Relaxed structures from a DFT study of these cases:
- the reaction O-H* + HfCp(NMe2)3 → O-Hf(C5H5)(NMe2)2* + HNMe2 (HfCp(NMe2)3 = (cyclopentadienyl)tris(dimethylamido)hafnium) at a full inhibitor layer of bis(dimethylamino)dimethylsilane (bound by SiMe2(NMe2)2 + H* → SiC4H12N* + C2H7N; 2.1 per nm²) on amorphous SiO2 with 4.1 OH per nm²
- the reaction O-[C4H12NSi]* + HfCp(NMe2)3 → O-Hf(C5H5)(NMe2)2* + [C4H12NSi]NMe2 (HfCp(NMe2)3 = (cyclopentadienyl)tris(dimethylamido)hafnium) at a full inhibitor layer of bis(dimethylamino)dimethylsilane (bound by SiMe2(NMe2)2 + H* → SiC4H12N* + C2H7N; 2.1 per nm²) on amorphous SiO2 with 4.1 OH per nm²
- (cyclopentadienyl)tris(dimethylamido)hafnium adsorbed on a full inhibitor layer of bis(dimethylamino)dimethylsilane (bound by SiMe2(NMe2)2 + H* → SiC4H12N* + C2H7N; 2.1 per nm²) on amorphous SiO2 with 4.1 OH per nm²
- the reaction O-[C4H12NSi]* + HfCp(NMe2)3 → O-Hf(C5H5)(NMe2)2* + [C4H12NSi]NMe2 (HfCp(NMe2)3 = (cyclopentadienyl)tris(dimethylamido)hafnium) at a full inhibitor layer of bis(dimethylamino)dimethylsilane (bound by SiMe2(NMe2)2 + H* → SiC4H12N* + C2H7N; 2.1 per nm²), less one molecule per cell, on amorphous SiO2 with 4.1 OH per nm²
- the reaction O-H* + HfCp(NMe2)3 → O-Hf(C5H5)(NMe2)2* + HNMe2 (HfCp(NMe2)3 = (cyclopentadienyl)tris(dimethylamido)hafnium) at a full inhibitor layer of bis(dimethylamino)dimethylsilane (bound by SiMe2(NMe2)2 + H* → SiC4H12N* + C2H7N; 2.1 per nm²), less one molecule per cell, on amorphous SiO2 with 4.1 OH per nm²
- (cyclopentadienyl)tris(dimethylamido)hafnium adsorbed on a full inhibitor layer of bis(dimethylamino)dimethylsilane (bound by SiMe2(NMe2)2 + H* → SiC4H12N* + C2H7N; 2.1 per nm²), less one molecule per cell, on amorphous SiO2 with 4.1 OH per nm²

They can include metastable forms and reference structures, such as a clean host or a free molecule. Learned potentials proposed many of the starting structures, and made any amorphous part.

A slab (C19H57HfN5O60Si31), relaxed in r2SCAN+rVV10 with the first 34 atoms held:
173
Lattice="12.0481 0 0 -0.1842 12.0409 0 0 0 30" pbc="T T F"
H 6.495 8.504 6
H 1.397 2.37 6.221
H 5.891 4.253 6.189
H 11.44 11.547 6.236
O 0.269 11.591 6.618
O 0.771 2.226 6.933
O 8.161 3.645 7.092
H 10.633 4.226 7.212
Si 6.606 3.958 7.436
Si 6.571 8.685 7.449
Si 0.771 0.764 7.654
O 7.192 10.182 7.744
H 2.94 4.14 7.884
Si 9.444 3.98 8.027
O 5.941 2.668 8.148
O 7.549 7.546 8.092
O 5.076 8.57 8.086
O 2.237 0.405 8.21
O 6.488 5.182 8.481
O 9.145 0.083 8.704
O 11.695 0.874 8.784
O 9.067 5.368 8.81
O 3.884 10.753 8.875
O 9.703 2.679 8.951
Si 7.654 6.183 8.968
Si 7.948 10.878 9.001
Si 3.326 0.06 9.346
Si 10.2 1.178 9.301
Si 4.285 9.267 9.312
O 8.806 9.659 9.647
O 2.968 8.441 9.835
O 6.863 11.426 10.101
O 5.329 9.28 10.562
O 2.308 11.819 10.685
Si 3.017 4.295 9.331
O 3.009 5.889 9.47
O 4.473 1.164 9.661
Si 5.364 2.515 9.661
O 4.388 3.748 9.991
O 1.811 3.581 10.146
O 7.322 6.451 10.528
Si 2.846 7.023 10.578
O 6.564 2.634 10.76
O 10.343 1.081 10.9
Si 9.188 9.488 11.224
O 1.402 6.795 11.284
O 11.745 3.258 11.546
O 10.659 10.031 11.53
O 4.131 7.033 11.583
Si 1.316 3.306 11.667
O 9.007 7.975 11.737
Si 7.088 11.498 11.703
O 9.069 3.164 11.842
Si 10.489 2.323 11.927
Si 4.968 8.401 11.919
O 7.964 0.865 12.023
Si 7.601 2.43 11.985
Si 7.669 7.089 11.968
Si 2.003 0.278 12.142
O 8.143 10.354 12.108
O 1.969 1.914 12.217
O 0.317 11.808 12.367
O 6.403 7.963 12.519
O 1.716 4.577 12.626
Si 1.174 6.118 12.748
O 5.833 11.369 12.71
Si 11.403 10.614 12.845
O 3.991 9.255 12.873
O 7.979 5.982 13.082
O 2.742 11.603 13.267
O 10.767 1.81 13.414
O 11.718 6.102 13.362
O 0.219 9.358 13.386
O 7.04 2.8 13.454
H 9.298 3.861 13.605
O 1.939 7.181 13.727
H 4.934 5.586 13.932
O 10.344 11.26 13.909
Si 3.366 10.275 13.97
H 7.972 10.395 14.344
Si 1.138 8.464 14.382
Si 5.937 11.348 14.366
Si 10.277 0.73 14.53
O 9.269 4.209 14.507
Si 8.573 5.678 14.56
O 8.708 1.069 14.754
Si 7.335 1.933 14.832
O 6.167 0.816 14.919
H 1.004 2.565 14.922
H 4.808 4.106 14.881
C 4.714 5.192 14.929
Si 11.33 6.428 14.938
O 2.288 9.478 14.895
O 7.156 10.411 14.855
O 4.563 10.731 14.936
O 9.741 6.734 14.978
H 3.675 5.448 15.148
H 2.374 3.644 15.208
H 5.997 8.273 15.289
O 0.107 7.764 15.422
C 1.598 3.054 15.697
O 7.436 5.662 15.687
O 11.122 0.849 15.875
O 11.73 5.195 15.87
O 7.179 2.843 16.143
H 7.468 3.765 16.107
Si 5.855 5.97 16.165
C 5.636 7.805 16.206
H 2.09 2.268 16.277
H 4.571 8.037 16.304
H 11.133 1.721 16.376
Si 0.506 4.097 16.767
H 4.614 0.722 16.962
H 6.158 8.291 17.033
H 7.641 11.721 16.966
H 9.695 4.275 17.112
H 4.327 3.747 17.205
H 3.823 10.179 17.311
N 11.351 3.033 17.477
H 2.216 5.667 17.632
N 5.662 5.286 17.719
C 4.044 0.311 17.784
H 7.025 0.968 17.891
C 10.068 3.606 17.886
C 7.664 0.083 17.974
H 9.333 2.809 18.03
C 4.962 4.061 18.034
H 7.935 9.515 17.977
C 3.537 10.983 17.971
C 1.439 5.035 18.073
H 0.791 1.722 18.223
H 8.645 0.427 18.342
H 5.653 3.237 18.261
C 11.883 2.152 18.527
H 0.764 5.683 18.636
H 7.032 6.651 18.554
H 11.191 1.322 18.697
H 10.149 4.169 18.827
H 1.929 4.36 18.779
C 6.529 5.713 18.801
C 3.492 1.034 18.868
H 4.323 4.213 18.914
N 6.906 11.135 18.865
H 3.58 2.097 19.031
H 7.304 4.961 19.018
C 7.759 9.973 18.963
C 2.788 10.869 19.164
H 8.748 10.237 19.369
H -0.027 2.684 19.477
H 7.316 9.225 19.622
H 2.401 9.953 19.585
C 2.83 0.119 19.72
H 5.955 5.872 19.722
H 4.623 8.613 19.697
Hf 5.163 11.57 19.82
H 2.32 0.357 20.642
H 7.94 0.732 20.704
H 7.542 2.464 20.722
C 4.771 8.695 20.778
N 5.89 1.155 20.943
H 5.245 3.162 21.146
H 5.562 7.978 21.05
C 7.29 1.482 21.156
N 5.135 10.04 21.163
H 3.846 8.356 21.272
H 4.001 1.933 21.456
C 5.061 2.161 21.571
H 7.527 1.537 22.229
H 5.27 2.231 22.649
C 5.394 10.122 22.584
H 6.206 9.442 22.881
H 5.682 11.137 22.86
H 4.509 9.843 23.178

A slab (C19H57HfN5O60Si31), relaxed in r2SCAN+rVV10 with the first 34 atoms held:
173
Lattice="12.0481 0 0 -0.1842 12.0409 0 0 0 30" pbc="T T F"
H 6.495 8.504 6
H 1.397 2.37 6.221
H 5.891 4.253 6.189
H 11.44 11.547 6.236
O 0.269 11.591 6.618
O 0.771 2.226 6.933
O 8.161 3.645 7.092
H 10.633 4.226 7.212
Si 6.606 3.958 7.436
Si 6.571 8.685 7.449
Si 0.771 0.764 7.654
O 7.192 10.182 7.744
H 2.94 4.14 7.884
Si 9.444 3.98 8.027
O 5.941 2.668 8.148
O 7.549 7.546 8.092
O 5.076 8.57 8.086
O 2.237 0.405 8.21
O 6.488 5.182 8.481
O 9.145 0.083 8.704
O 11.695 0.874 8.784
O 9.067 5.368 8.81
O 3.884 10.753 8.875
O 9.703 2.679 8.951
Si 7.654 6.183 8.968
Si 7.948 10.878 9.001
Si 3.326 0.06 9.346
Si 10.2 1.178 9.301
Si 4.285 9.267 9.312
O 8.806 9.659 9.647
O 2.968 8.441 9.835
O 6.863 11.426 10.101
O 5.329 9.28 10.562
O 2.308 11.819 10.685
Si 3.02 4.295 9.332
O 3.003 5.89 9.477
O 4.472 1.165 9.662
Si 5.365 2.514 9.661
O 4.393 3.75 9.99
O 1.817 3.576 10.148
O 7.317 6.458 10.523
Si 2.848 7.026 10.584
O 6.567 2.624 10.757
O 10.349 1.078 10.899
Si 9.192 9.485 11.222
O 1.408 6.8 11.303
O 11.75 3.262 11.544
O 10.663 10.033 11.524
O 4.134 7.036 11.586
Si 1.321 3.308 11.668
O 9.013 7.971 11.732
Si 7.092 11.493 11.706
O 9.073 3.162 11.823
Si 10.495 2.324 11.919
Si 4.974 8.402 11.921
O 7.969 0.86 12.031
Si 7.607 2.425 11.98
Si 7.668 7.092 11.963
Si 2.009 0.279 12.144
O 8.148 10.35 12.107
O 1.97 1.915 12.222
O 0.325 11.806 12.379
O 6.412 7.974 12.517
O 1.727 4.576 12.629
O 5.847 11.356 12.726
Si 1.192 6.118 12.767
Si 11.4 10.617 12.844
O 3.996 9.257 12.875
O 7.973 5.972 13.062
O 2.761 11.613 13.265
O 10.766 1.813 13.406
O 7.055 2.804 13.447
O 11.745 6.089 13.401
O 0.214 9.357 13.385
H 9.327 3.884 13.547
O 1.952 7.19 13.742
O 10.33 11.264 13.898
Si 3.383 10.282 13.968
Si 1.144 8.477 14.382
H 7.989 10.403 14.362
Si 5.952 11.347 14.384
Si 10.29 0.738 14.529
O 9.324 4.228 14.45
Si 8.601 5.679 14.525
O 8.73 1.104 14.801
Si 7.341 1.953 14.836
O 6.189 0.818 14.922
O 9.734 6.784 14.925
O 2.285 9.505 14.89
O 7.179 10.423 14.883
O 4.572 10.731 14.948
Si 11.32 6.461 14.955
H 1.335 2.837 15.057
H 2.46 4.145 15.448
O 0.114 7.79 15.433
O 7.472 5.627 15.664
H 4.999 7.311 15.732
O 11.186 0.833 15.843
H 6.349 8.437 15.752
C 1.777 3.408 15.878
H 7.245 3.858 16
O 11.639 5.262 15.958
O 7.149 2.897 16.116
H 11.243 1.713 16.337
C 5.776 7.742 16.37
H 2.374 2.718 16.479
H 2.504 11.351 16.779
H 4.641 1.131 16.897
Si 0.456 4.222 16.885
H 4.3 5.425 16.854
H 9.603 4.004 16.962
Si 6.899 6.432 17.031
H 7.837 0.152 17.22
H 4.825 3.769 17.209
H 5.291 8.327 17.156
N 11.381 2.987 17.43
H 8.878 7.844 17.375
C 4.758 4.788 17.613
H 3.073 7.783 17.63
H 2.277 9.354 17.649
C 2.76 11.945 17.643
C 3.968 0.875 17.703
H 7.618 9.847 17.683
H 9.38 2.496 17.843
C 10.012 3.384 17.757
C 8.409 7.033 17.936
H 6.704 1.244 18.033
N 6.059 5.302 17.998
H 1.801 5.955 18.018
H 9.149 6.234 18.026
C 7.327 0.363 18.172
H 0.925 1.874 18.257
C 1.119 5.166 18.339
C 2.716 8.592 18.289
C 11.945 2.146 18.493
H 4.085 4.764 18.479
H 11.37 1.219 18.575
N 6.37 11.269 18.619
H 6.857 3.482 18.735
H 9.959 3.932 18.71
C 7.21 10.089 18.674
H 8.116 0.617 18.902
H 0.307 5.64 18.898
H 8.181 7.4 18.937
H 1.916 8.163 18.913
C 2.137 11.88 18.913
C 3.979 1.415 19.012
H 1.666 4.514 19.024
H 6.647 9.218 19.021
C 6.669 4.518 19.052
N 3.789 9.122 19.102
H 1.317 11.23 19.182
H 4.795 7.262 19.314
Hf 4.473 11.054 19.328
H 4.663 2.164 19.385
H 7.618 4.954 19.361
H 8.062 10.229 19.359
H 11.931 2.652 19.468
C 2.959 0.776 19.762
H 6.012 4.488 19.932
C 4.338 8.055 19.926
H 3.549 7.582 20.533
H 5.095 8.44 20.611
H 2.721 0.963 20.798
H 6.879 11.778 21.236
N 4.934 11.014 21.317
H 3.028 10.254 21.771
C 6.109 11.542 21.971
C 3.909 10.661 22.275
H 6.072 0.419 22.54
H 6.528 10.818 22.688
H 3.585 11.526 22.877
H 4.266 9.894 22.98

A slab (C8H34N2O60Si31), relaxed in r2SCAN+rVV10 with the first 34 atoms held:
135
Lattice="12.0481 0 0 -0.1842 12.0409 0 0 0 27.5" pbc="T T F"
H 6.495 8.504 6
H 1.397 2.37 6.221
H 5.891 4.253 6.189
H 11.44 11.547 6.235
O 0.269 11.591 6.618
O 0.771 2.226 6.933
O 8.161 3.645 7.092
H 10.633 4.226 7.212
Si 6.606 3.958 7.436
Si 6.571 8.685 7.449
Si 0.771 0.764 7.654
O 7.192 10.182 7.743
H 2.94 4.14 7.884
Si 9.444 3.98 8.027
O 5.941 2.668 8.148
O 7.549 7.546 8.092
O 5.076 8.57 8.086
O 2.237 0.405 8.21
O 6.488 5.182 8.481
O 9.145 0.083 8.704
O 11.695 0.874 8.784
O 9.067 5.368 8.81
O 3.884 10.753 8.875
O 9.703 2.679 8.951
Si 7.654 6.183 8.968
Si 7.948 10.878 9
Si 3.326 0.06 9.347
Si 10.2 1.178 9.301
Si 4.285 9.267 9.312
O 8.806 9.659 9.647
O 2.968 8.441 9.835
O 6.863 11.426 10.101
O 5.329 9.28 10.562
O 2.308 11.819 10.685
Si 3.023 4.295 9.33
O 3.016 5.889 9.471
O 4.472 1.163 9.661
Si 5.367 2.512 9.663
O 4.392 3.746 9.992
O 1.815 3.582 10.145
O 7.315 6.457 10.522
Si 2.85 7.024 10.578
O 6.557 2.617 10.775
O 10.342 1.078 10.899
Si 9.188 9.484 11.222
O 1.403 6.797 11.279
O 11.739 3.261 11.53
O 10.657 10.035 11.524
O 4.129 7.036 11.588
Si 1.309 3.308 11.661
O 9.011 7.969 11.732
Si 7.089 11.488 11.708
O 9.061 3.161 11.834
Si 10.485 2.326 11.917
Si 4.968 8.403 11.92
O 7.971 0.852 12.036
Si 7.6 2.415 11.997
Si 7.665 7.091 11.962
Si 2.003 0.281 12.141
O 8.142 10.343 12.109
O 1.962 1.918 12.219
O 0.317 11.812 12.364
O 6.406 7.97 12.515
O 1.701 4.578 12.625
Si 1.168 6.122 12.741
O 5.845 11.357 12.73
Si 11.403 10.617 12.837
O 3.99 9.262 12.871
O 7.973 5.972 13.062
O 11.709 6.119 13.348
O 2.745 11.611 13.267
O 10.764 1.819 13.403
O 0.221 9.357 13.366
O 7.06 2.775 13.476
H 9.303 3.866 13.575
O 1.934 7.179 13.727
O 10.349 11.263 13.908
Si 3.368 10.279 13.97
Si 1.137 8.471 14.369
H 7.973 10.36 14.406
Si 5.947 11.322 14.389
Si 10.312 0.739 14.531
O 9.298 4.221 14.475
Si 8.581 5.676 14.533
O 8.753 1.076 14.824
Si 7.36 1.922 14.864
Si 11.312 6.457 14.917
O 9.724 6.766 14.945
O 2.28 9.488 14.888
O 7.134 10.34 14.879
O 4.558 10.725 14.948
O 6.221 0.779 14.954
H 1.488 2.828 15.073
H 4.577 6.44 15.215
H 5.455 7.969 15.154
H 2.529 4.228 15.338
O 0.096 7.785 15.411
O 7.439 5.635 15.657
O 11.234 0.853 15.828
C 1.912 3.479 15.841
C 5.079 7.193 15.827
O 11.687 5.226 15.863
H 7.29 3.82 16.04
O 7.193 2.861 16.153
H 11.326 1.733 16.304
H 2.579 2.874 16.46
H 4.34 7.66 16.481
H 7.872 8.543 16.665
Si 0.564 4.281 16.826
Si 6.522 6.505 16.766
H 9.745 4.024 17.03
H 4.119 5.056 17.16
N 11.549 3.02 17.426
C 7.633 7.822 17.45
H 5.03 3.591 17.571
C 10.187 3.403 17.807
H 1.821 6.156 17.826
H 8.578 7.421 17.824
H 9.567 2.509 17.909
C 4.809 4.621 17.883
N 6.011 5.425 17.987
H 1.119 1.882 18.168
C 1.198 5.345 18.212
H 7.145 8.366 18.261
C 0.108 2.171 18.459
H 11.572 1.254 18.572
H 7.252 3.875 18.729
H 10.162 3.947 18.762
H 0.367 5.801 18.756
H 4.297 4.58 18.852
H 1.798 4.777 18.925
C 6.94 4.9 18.971
H 7.833 5.524 19.03
H 0.152 2.675 19.434
H 6.478 4.884 19.966

A slab (C19H57HfN5O60Si31), relaxed in r2SCAN+rVV10 with the first 34 atoms held:
173
Lattice="12.0481 0 0 -0.1842 12.0409 0 0 0 30" pbc="T T F"
H 6.495 8.504 6
H 1.397 2.37 6.221
H 5.891 4.253 6.189
H 11.44 11.547 6.236
O 0.269 11.591 6.618
O 0.771 2.226 6.933
O 8.161 3.645 7.092
H 10.633 4.226 7.212
Si 6.606 3.958 7.436
Si 6.571 8.685 7.449
Si 0.771 0.764 7.654
O 7.192 10.182 7.744
H 2.94 4.14 7.884
Si 9.444 3.98 8.027
O 5.941 2.668 8.148
O 7.549 7.546 8.092
O 5.076 8.57 8.086
O 2.237 0.405 8.21
O 6.488 5.182 8.481
O 9.145 0.083 8.704
O 11.695 0.874 8.784
O 9.067 5.368 8.81
O 3.884 10.753 8.875
O 9.703 2.679 8.951
Si 7.654 6.183 8.968
Si 7.948 10.878 9.001
Si 3.326 0.06 9.346
Si 10.2 1.178 9.301
Si 4.285 9.267 9.312
O 8.806 9.659 9.647
O 2.968 8.441 9.835
O 6.863 11.426 10.101
O 5.329 9.28 10.562
O 2.308 11.819 10.685
Si 3.016 4.3 9.337
O 3.011 5.895 9.476
O 4.477 1.163 9.664
Si 5.369 2.515 9.664
O 4.387 3.745 9.992
O 1.808 3.61 10.172
O 7.319 6.465 10.521
Si 2.843 7.026 10.587
O 6.576 2.641 10.761
O 10.339 1.067 10.903
Si 9.192 9.487 11.219
O 1.405 6.793 11.306
O 10.666 10.047 11.47
O 11.761 3.212 11.585
O 4.13 7.037 11.591
Si 1.327 3.313 11.694
O 9.012 7.977 11.747
Si 7.09 11.495 11.702
O 9.097 3.142 11.866
Si 4.969 8.404 11.919
O 7.959 0.862 12.029
Si 10.506 2.276 11.968
Si 7.618 2.431 11.985
Si 7.667 7.09 11.964
Si 2.017 0.305 12.135
O 8.147 10.352 12.108
O 2.03 1.939 12.227
O 0.306 11.894 12.323
O 6.408 7.972 12.517
O 1.687 4.584 12.669
O 5.834 11.36 12.708
Si 1.148 6.125 12.773
Si 11.432 10.653 12.761
O 3.993 9.259 12.872
O 7.948 5.95 13.052
O 0.351 9.432 13.204
O 2.746 11.609 13.251
O 11.682 6.135 13.372
O 10.772 1.769 13.464
O 7.059 2.802 13.457
H 9.399 3.882 13.625
O 1.907 7.189 13.758
H 4.908 5.479 13.901
O 10.361 11.224 13.85
Si 3.372 10.288 13.962
Si 1.134 8.537 14.303
H 7.92 10.319 14.253
Si 5.936 11.347 14.363
O 9.336 4.253 14.515
Si 8.556 5.678 14.532
Si 10.291 0.665 14.572
O 8.705 1.024 14.764
Si 7.346 1.914 14.816
O 7.168 10.423 14.848
O 6.168 0.813 14.92
H 4.886 4.006 14.865
C 4.719 5.084 14.904
Si 11.251 6.59 14.906
O 9.651 6.826 14.907
O 2.291 9.497 14.884
O 4.565 10.733 14.937
H 3.665 5.258 15.126
H 5.898 8.16 15.097
O -0.032 7.992 15.281
H 1.289 0.912 15.675
O 7.422 5.598 15.66
H 10.058 9.686 15.868
H 2.379 11.739 15.938
O 11.021 0.718 15.966
O 11.711 5.513 15.994
O 7.236 2.817 16.141
H 7.471 3.756 16.078
Si 5.836 5.931 16.121
C 5.674 7.771 16.092
H 2.082 3.699 16.303
H 2.519 6.707 16.345
C 1.919 0.436 16.426
H 4.662 8.084 16.358
H 2.598 1.201 16.838
H 6.37 8.264 16.776
C 9.993 9.818 16.936
H 10.558 2.958 17.024
H 8.881 1.376 17.052
H 0.701 2.93 17.077
C 1.437 3.727 17.187
H 4.375 3.704 17.177
H 7.996 10.742 17.197
Si 0.644 5.393 17.319
C 2.004 6.676 17.308
H 1.646 7.682 17.531
N 0.94 11.862 17.464
H -0.087 9.048 17.631
C 8.91 10.378 17.645
N 5.636 5.299 17.694
H 9.888 6.037 17.695
H 2.349 10.325 17.823
N 9.346 1.504 17.946
C 9.93 2.856 17.908
H 9.143 3.615 17.865
C 11.005 9.485 17.87
Hf 10.972 11.955 17.885
C 4.919 4.092 18.036
H 2.06 3.493 18.051
H 2.763 6.42 18.056
H 5.597 3.301 18.382
C 1.821 11.132 18.357
H 6.973 6.71 18.504
N 11.675 5.563 18.692
C 10.317 6.065 18.697
H 10.532 3.016 18.803
H 4.194 4.285 18.84
C 6.403 5.829 18.804
H 2.595 11.787 18.787
H 7.756 0.514 18.915
H 7.601 2.279 18.855
C 8.305 1.452 18.983
C 9.247 10.389 19.017
H 1.318 1.645 19.065
H 10.259 7.1 19.059
H 7.118 5.085 19.185
C 10.541 9.837 19.16
H 1.272 10.693 19.192
H 9.685 5.449 19.351
H 5.75 6.117 19.638
N 11.629 0.697 19.768
H 8.622 10.748 19.819
H 8.768 1.526 19.965
C 0.71 1.588 19.964
H 1.246 5.167 19.974
C 0.234 5.581 20.006
H 11.085 9.726 20.086
H 0.391 2.61 20.227
H 0.3 6.599 20.419
H 11.704 4.973 20.714
H 1.349 1.238 20.792
C 10.962 0.55 21.044
H 9.931 11.909 20.992
H 10.587 1.515 21.43
H 11.656 0.167 21.811

A slab (C17H50HfN4O60Si31), relaxed in r2SCAN+rVV10 with the first 34 atoms held:
163
Lattice="12.0481 0 0 -0.1842 12.0409 0 0 0 30" pbc="T T F"
H 6.495 8.504 6
H 1.397 2.37 6.221
H 5.891 4.253 6.189
H 11.44 11.547 6.235
O 0.269 11.591 6.618
O 0.771 2.226 6.933
O 8.161 3.645 7.092
H 10.633 4.226 7.212
Si 6.606 3.958 7.436
Si 6.571 8.685 7.449
Si 0.771 0.764 7.654
O 7.192 10.182 7.744
H 2.94 4.14 7.884
Si 9.444 3.98 8.027
O 5.941 2.668 8.148
O 7.549 7.546 8.092
O 5.076 8.57 8.086
O 2.237 0.405 8.21
O 6.488 5.182 8.481
O 9.145 0.083 8.704
O 11.695 0.874 8.784
O 9.067 5.368 8.81
O 3.884 10.753 8.875
O 9.703 2.679 8.951
Si 7.654 6.183 8.968
Si 7.948 10.878 9.001
Si 3.326 0.06 9.346
Si 10.2 1.178 9.301
Si 4.285 9.267 9.312
O 8.806 9.659 9.647
O 2.968 8.441 9.835
O 6.863 11.426 10.101
O 5.329 9.28 10.562
O 2.308 11.819 10.685
Si 3.021 4.3 9.337
O 3.025 5.896 9.479
O 4.478 1.162 9.664
Si 5.374 2.512 9.67
O 4.391 3.742 9.993
O 1.81 3.617 10.173
O 7.306 6.468 10.517
Si 2.849 7.027 10.588
O 6.564 2.63 10.792
O 10.341 1.065 10.9
Si 9.192 9.471 11.213
O 1.411 6.799 11.301
O 10.681 10.005 11.434
O 11.749 3.223 11.572
O 4.129 7.046 11.599
Si 1.315 3.32 11.691
O 9.005 7.964 11.745
Si 7.095 11.488 11.705
O 9.091 3.137 11.872
Si 4.966 8.414 11.925
O 7.978 0.849 12.023
Si 10.504 2.277 11.959
Si 7.618 2.413 12.01
Si 7.655 7.087 11.962
Si 2.007 0.307 12.13
O 8.152 10.34 12.105
O 2.007 1.94 12.224
O 0.301 11.872 12.294
O 6.404 7.979 12.521
O 1.667 4.589 12.67
Si 11.447 10.614 12.719
O 5.846 11.367 12.723
Si 1.14 6.135 12.765
O 3.989 9.276 12.876
O 7.927 5.94 13.044
O 0.376 9.408 13.174
O 11.661 6.18 13.324
O 2.722 11.624 13.268
O 10.789 1.745 13.443
O 7.099 2.752 13.505
H 9.374 3.888 13.603
H 4.928 5.544 13.746
O 1.905 7.18 13.769
O 10.36 11.171 13.796
Si 3.36 10.3 13.967
H 7.875 10.229 14.224
Si 1.133 8.531 14.305
Si 5.943 11.33 14.381
Si 10.321 0.609 14.513
O 9.347 4.266 14.492
Si 8.543 5.676 14.523
H 4.989 3.991 14.574
C 4.75 5.048 14.704
O 8.758 0.955 14.771
O 7.143 10.352 14.84
Si 7.417 1.868 14.869
H 3.681 5.129 14.912
Si 11.234 6.596 14.869
O 9.634 6.834 14.892
O 2.274 9.513 14.893
O 4.546 10.757 14.944
O 6.226 0.777 14.978
H 5.883 8.145 15.183
O -0.05 7.998 15.272
O 7.405 5.592 15.646
O 11.15 0.606 15.865
O 11.721 5.48 15.9
H 9.718 9.483 15.934
Si 5.783 5.837 16.029
H 7.561 3.712 16.131
C 5.57 7.673 16.117
O 7.354 2.769 16.193
H 2.527 6.395 16.306
H 4.527 7.94 16.301
H 1.684 3.406 16.414
H 2.6 11.802 16.633
H 1.521 0.988 16.807
H 4.175 3.61 16.868
H 6.177 8.123 16.907
C 9.759 9.764 16.975
H 8.081 11.214 17.165
C 2.091 0.226 17.347
H 0.231 2.914 17.293
C 1.085 3.596 17.311
Si 0.539 5.363 17.305
C 2.035 6.475 17.279
H 1.777 7.524 17.435
N 5.517 5.08 17.535
H 9.745 5.399 17.561
C 8.898 10.682 17.63
C 4.761 3.864 17.75
H 11.482 8.582 17.723
Hf 11.142 11.781 17.671
H 9.319 1.69 17.848
H 2.46 9.73 17.834
C 10.69 9.288 17.922
N 1.027 11.27 17.949
H 5.417 3.013 17.973
H 2.782 6.191 18.024
H 2.693 0.747 18.106
H 1.696 3.344 18.179
H 10.086 3.142 18.47
C 10.085 5.816 18.509
H 6.885 6.363 18.488
H 4.065 3.988 18.591
N 11.532 5.881 18.556
H 9.645 6.818 18.614
C 1.803 10.221 18.566
C 9.898 2.083 18.692
C 6.319 5.45 18.684
N 11.14 1.359 18.873
H 7.039 4.659 18.943
H 1.157 9.466 19.014
C 9.293 10.761 18.987
C 10.407 9.907 19.165
H 9.684 5.19 19.317
H 2.451 10.624 19.358
H 9.253 2.036 19.585
H 5.69 5.627 19.566
H 8.84 11.382 19.745
C -0.019 6.324 19.841
H 1.07 6.394 19.836
H 0.035 2.909 19.939
C 11.885 1.828 20.012
H 0.796 1.311 20.08
H 11.629 7.315 20.096
H 10.952 9.767 20.088
H 11.739 5.637 20.649
H 11.34 1.665 20.956
